Relaxed surfaces of CaAg2Bi2 (P4/nmm)

Miller indices refer to the conventional cell with roughly a = 4.7 Å, c = 12.4 Å. A slab's termination, or an adsorbate's site, needn't be the most stable one. Unless it was free, the lattice is the bulk crystal's, which may come from another functional.

A (001) slab (4 Ag, 4 Bi and 2 Ca atoms), relaxed in r2SCAN+rVV10 with the first 3 atoms held:
10
Lattice="4.6408 0 0 0 4.6408 0 0 0 25.939" pbc="T T F"
Bi 1.16 1.16 12.097
Ca 3.481 3.481 13.19
Ag 1.16 1.16 14.814
Ca 1.16 1.16 8.185
Bi 3.481 3.481 8.397
Ag 3.481 1.16 10.374
Ag 1.16 3.481 10.374
Bi 3.481 1.16 16.576
Bi 1.16 3.481 16.576
Ag 3.481 3.481 18.282

A (102) slab (12 Ag, 12 Bi and 6 Ca atoms), relaxed in r2SCAN+rVV10 with the first 12 atoms held:
30
Lattice="4.6408 0 0 0 15.6036 0 0 0 25.9265" pbc="T T F"
Ag 3.481 14.361 10.955
Ag 1.16 3.044 11.24
Ca 1.16 11.675 11.855
Bi 1.16 0.21 12.031
Ag 1.16 8.012 12.031
Bi 1.16 5.227 12.857
Bi 3.481 9.417 13.07
Ag 3.481 6.632 13.896
Bi 3.481 14.434 13.896
Ca 3.481 2.969 14.072
Ag 3.481 11.601 14.686
Ag 1.16 0.283 14.971
Bi 1.16 2.262 7.882
Ca 1.16 14.565 8.825
Ag 1.16 4.847 8.905
Bi 1.16 7.719 9.015
Ag 1.16 10.59 9.036
Bi 3.481 12.243 9.084
Bi 3.481 1.623 9.881
Ag 3.481 9.204 10.125
Ca 3.481 6.001 10.705
Ca 1.16 8.643 15.221
Ag 1.16 5.44 15.802
Bi 1.16 13.021 16.046
Bi 1.16 2.401 16.843
Ag 3.481 4.054 16.89
Bi 3.481 6.926 16.912
Ag 3.481 9.797 17.022
Ca 3.481 0.08 17.102
Bi 3.481 12.382 18.045

A (111) slab (16 Ag, 16 Bi and 8 Ca atoms), relaxed in r2SCAN+rVV10 with the first 14 atoms held:
40
Lattice="6.5631 0 0 3.2815 12.965 0 0 0 27.7188" pbc="T T F"
Bi 3.282 9.198 11.83
Bi 1.641 4.406 12.272
Bi 4.922 4.406 12.272
Bi 6.563 12.579 12.714
Ca 6.563 0.671 12.991
Ag 3.282 2.242 13.402
Ag 4.922 10.473 13.859
Ag 8.204 10.473 13.859
Ag 6.563 5.739 14.317
Ca 3.282 7.31 14.728
Bi 6.563 8.368 15.005
Bi 1.641 3.575 15.447
Bi 4.922 3.575 15.447
Bi 3.282 11.748 15.889
Bi 6.959 9.546 8.306
Ag 5.705 11.982 8.607
Bi 4.526 4.612 8.721
Ca 3.592 9.585 8.689
Ag 5.697 7.149 9.005
Bi 6.526 0.419 9.065
Bi 1.458 5.216 9.19
Ca 3.097 1.803 10.188
Ag 6.519 2.913 10.301
Ag 8.017 11.427 10.414
Ag 3.54 6.586 10.783
Ag 4.468 11.638 11.028
Ca 6.622 8.471 11.62
Ca 6.505 12.476 16.099
Ag 8.658 9.309 16.69
Ag 6.304 1.396 16.936
Ag 5.109 9.52 17.304
Ag 3.326 5.068 17.417
Ca 6.747 6.179 17.53
Bi 1.824 2.765 18.529
Ag 4.147 0.833 18.714
Bi 3.319 7.563 18.653
Bi 5.319 3.37 18.998
Ca 2.971 11.361 19.029
Ag 7.422 8.965 19.112
Bi 6.167 11.401 19.413

A (112) slab (16 Ag, 16 Bi and 8 Ca atoms), relaxed in r2SCAN+rVV10 with the first 20 atoms held:
40
Lattice="6.5631 0 0 0 14.1562 0 0 0 25.0303" pbc="T T F"
Ag 3.282 4.876 10.446
Bi 3.282 11.901 10.418
Ca 0 12.869 10.924
Bi 1.641 2.514 11.061
Bi 4.922 2.514 11.061
Ag 1.641 9.592 11.061
Ag 4.922 9.592 11.061
Ca 0 6.315 11.198
Ag 3.282 0.152 11.677
Bi 3.282 7.283 11.705
Bi 0 10.379 13.325
Ag 0 3.355 13.353
Ca 3.282 11.348 13.832
Bi 1.641 0.993 13.969
Bi 4.922 0.993 13.969
Ag 1.641 8.071 13.969
Ag 4.922 8.071 13.969
Ca 3.282 4.794 14.106
Bi 0 5.762 14.613
Ag 0 12.787 14.585
Bi 0 13.546 7.088
Bi 1.754 3.921 8.028
Bi 4.809 3.921 8.028
Ag 0 6.147 8.16
Ca 3.282 0.297 8.308
Ag 1.402 11.446 8.386
Ag 5.161 11.446 8.386
Ca 3.282 7.54 8.576
Bi 0 8.849 8.639
Ag 0 1.475 8.863
Ag 3.282 2.032 16.168
Bi 3.282 8.813 16.391
Ca 0 10.123 16.454
Ag 1.879 6.216 16.645
Ag 4.684 6.216 16.645
Ca 0 3.209 16.723
Ag 3.282 11.516 16.87
Bi 1.528 13.742 17.002
Bi 5.035 13.742 17.002
Bi 3.282 4.117 17.942
